Relaxed structures from a DFT study of Zn on Ga's site at the intrinsic stacking fault on (111) in GaSb (F-43m)

They can include metastable forms and reference structures, such as a clean host or a free molecule. Learned potentials proposed many of the starting structures, and made any amorphous part.

A guest at one site (Ga95Sb96Zn, charge -1), relaxed in r2SCAN:
192
Lattice="13.009 -7.5107 0 0 15.0215 0 0 0 28.3559" pbc="T T T"
Sb 6.505 -3.755 2.633
Sb 10.85 -3.763 2.626
Sb 0 0 2.599
Sb 4.325 -0.003 2.627
Sb 8.673 0 2.634
Sb 2.16 3.748 2.626
Sb 6.505 3.756 2.633
Sb 10.843 3.767 2.626
Sb 0 7.511 2.633
Sb 4.337 7.511 2.634
Sb 8.684 7.507 2.626
Sb 2.166 11.278 2.627
Ga 8.679 -5.01 3.507
Ga 10.842 -1.261 3.509
Ga 2.14 -1.234 3.521
Ga 6.497 -1.247 3.509
Ga 0.001 2.471 3.52
Ga 4.332 2.502 3.507
Ga 8.681 2.509 3.509
Ga 2.168 6.25 3.509
Ga 6.514 6.264 3.509
Ga 10.871 6.276 3.52
Ga 0 10.021 3.507
Ga 4.329 10.02 3.509
Sb 8.674 -5.008 6.168
Sb 2.173 -1.254 6.178
Sb 6.504 -1.252 6.171
Sb 10.842 -1.252 6.17
Sb 0 2.51 6.177
Sb 4.335 2.503 6.169
Sb 8.672 2.505 6.17
Sb 2.167 6.259 6.17
Sb 6.505 6.259 6.17
Sb 10.836 6.256 6.177
Sb 0 10.016 6.169
Sb 4.337 10.016 6.171
Ga 10.844 -6.26 7.056
Ga 4.338 -2.503 7.062
Ga 8.673 -2.504 7.053
Ga 2.166 1.251 7.056
Ga 6.504 1.253 7.053
Ga 10.842 1.253 7.053
Ga 0.001 5.009 7.061
Ga 4.337 5.007 7.053
Ga 8.672 5.007 7.061
Ga 2.168 8.764 7.054
Ga 6.506 8.764 7.053
Ga 0 12.521 7.056
Sb 10.84 -6.258 9.713
Sb 4.338 -2.505 9.717
Sb 8.672 -2.504 9.711
Sb 2.168 1.253 9.713
Sb 6.504 1.252 9.711
Sb 10.84 1.252 9.711
Sb 0 5.01 9.716
Sb 4.336 5.008 9.711
Sb 8.67 5.006 9.716
Sb 2.168 8.763 9.711
Sb 6.504 8.763 9.711
Sb -0.001 12.517 9.713
Ga 6.507 -3.756 10.605
Ga 10.841 -3.755 10.602
Ga 0 0.001 10.601
Ga 4.337 0.001 10.603
Ga 8.673 0.001 10.601
Ga 2.168 3.756 10.603
Ga 6.503 3.755 10.605
Ga 10.841 3.756 10.603
Ga 0 7.514 10.605
Ga 4.337 7.512 10.601
Ga 8.673 7.511 10.602
Ga 2.168 11.267 10.603
Sb 6.505 -3.756 13.276
Sb 10.839 -3.755 13.274
Sb -0.001 0 13.273
Sb 4.336 0.001 13.274
Sb 8.672 0 13.274
Sb 2.168 3.756 13.274
Sb 6.502 3.755 13.276
Sb 10.84 3.755 13.274
Sb -0.001 7.512 13.276
Sb 4.335 7.511 13.274
Sb 8.671 7.511 13.274
Sb 2.167 11.266 13.275
Ga 10.839 -6.259 14.169
Ga 4.335 -2.504 14.168
Ga 8.672 -2.503 14.171
Ga 13.007 -2.504 14.167
Ga 2.166 1.252 14.17
Ga 6.503 1.251 14.171
Ga 10.838 1.252 14.171
Ga 4.334 5.008 14.171
Ga 8.671 5.007 14.168
Ga 13.007 5.007 14.17
Ga 2.167 8.763 14.171
Ga 6.503 8.761 14.171
Sb 10.842 -6.258 16.838
Sb 4.335 -2.502 16.836
Sb 8.673 -2.503 16.839
Sb 2.168 1.253 16.838
Sb 6.505 1.253 16.839
Sb 10.841 1.253 16.839
Sb 0 5.007 16.835
Sb 4.336 5.008 16.839
Sb 8.674 5.009 16.835
Sb 2.169 8.764 16.839
Sb 6.505 8.763 16.839
Sb 0 12.519 16.838
Ga 6.503 -3.753 17.728
Ga 10.842 -3.755 17.73
Ga 0.001 0.001 17.732
Ga 4.336 0.001 17.731
Ga 8.673 0.001 17.731
Ga 2.168 3.756 17.73
Ga 6.508 3.758 17.728
Ga 10.842 3.757 17.731
Ga 0.001 7.509 17.727
Ga 4.337 7.512 17.732
Ga 8.674 7.512 17.73
Ga 2.169 11.268 17.731
Sb 6.5 -3.753 20.378
Sb 10.841 -3.757 20.381
Sb 0 0 20.383
Sb 4.333 0.001 20.382
Sb 8.672 0 20.383
Sb 2.167 3.753 20.381
Sb 6.508 3.758 20.377
Sb 10.842 3.758 20.381
Sb 0 7.507 20.377
Sb 4.336 7.511 20.383
Sb 8.675 7.512 20.381
Sb 2.166 11.269 20.382
Ga 8.668 -5.004 21.263
Ga 2.167 -1.25 21.279
Ga 10.84 -1.254 21.268
Ga 6.502 -1.249 21.269
Ga 0 2.503 21.278
Ga 4.341 2.507 21.264
Ga 8.675 2.505 21.269
Ga 2.168 6.257 21.269
Ga 6.507 6.261 21.269
Ga 10.842 6.26 21.278
Ga 0 10.009 21.264
Ga 4.334 10.016 21.269
Sb 8.67 -5.005 23.912
Sb 10.841 -1.257 23.921
Sb 2.158 -1.246 23.93
Sb 6.5 -1.249 23.922
Sb 0 2.492 23.929
Sb 4.338 2.506 23.913
Sb 8.676 2.507 23.921
Sb 2.168 6.255 23.921
Sb 6.509 6.262 23.921
Sb 10.851 6.265 23.929
Sb 0 10.012 23.913
Sb 4.332 10.018 23.922
Ga 10.827 -6.25 24.832
Ga 4.328 -2.498 24.81
Ga 8.668 -2.504 24.804
Ga 10.844 1.248 24.803
Ga 2.182 1.26 24.833
Ga 6.506 1.257 24.804
Ga 0.001 4.997 24.809
Ga 4.342 5.007 24.803
Ga 8.682 5.013 24.809
Ga 2.165 8.759 24.804
Ga 6.503 8.768 24.804
Ga 0 12.503 24.833
Sb 10.872 -6.277 27.467
Sb 4.322 -2.495 27.463
Sb 8.668 -2.501 27.458
Sb 2.138 1.235 27.468
Sb 10.841 1.246 27.457
Sb 6.509 1.255 27.458
Sb 0 4.992 27.462
Sb 4.341 5.011 27.457
Sb 8.686 5.015 27.463
Sb 2.168 8.757 27.458
Sb 6.5 8.766 27.458
Sb 0 12.554 27.468
Ga 10.827 -3.783 28.317
Ga 6.494 -3.748 28.33
Zn 0.001 0 28.336
Ga 4.32 0.027 28.318
Ga 8.673 0 28.331
Ga 2.183 3.729 28.317
Ga 6.516 3.762 28.329
Ga 10.872 3.757 28.317
Ga 0 7.499 28.329
Ga 4.337 7.511 28.331
Ga 8.689 7.538 28.317
Ga 2.138 11.268 28.318
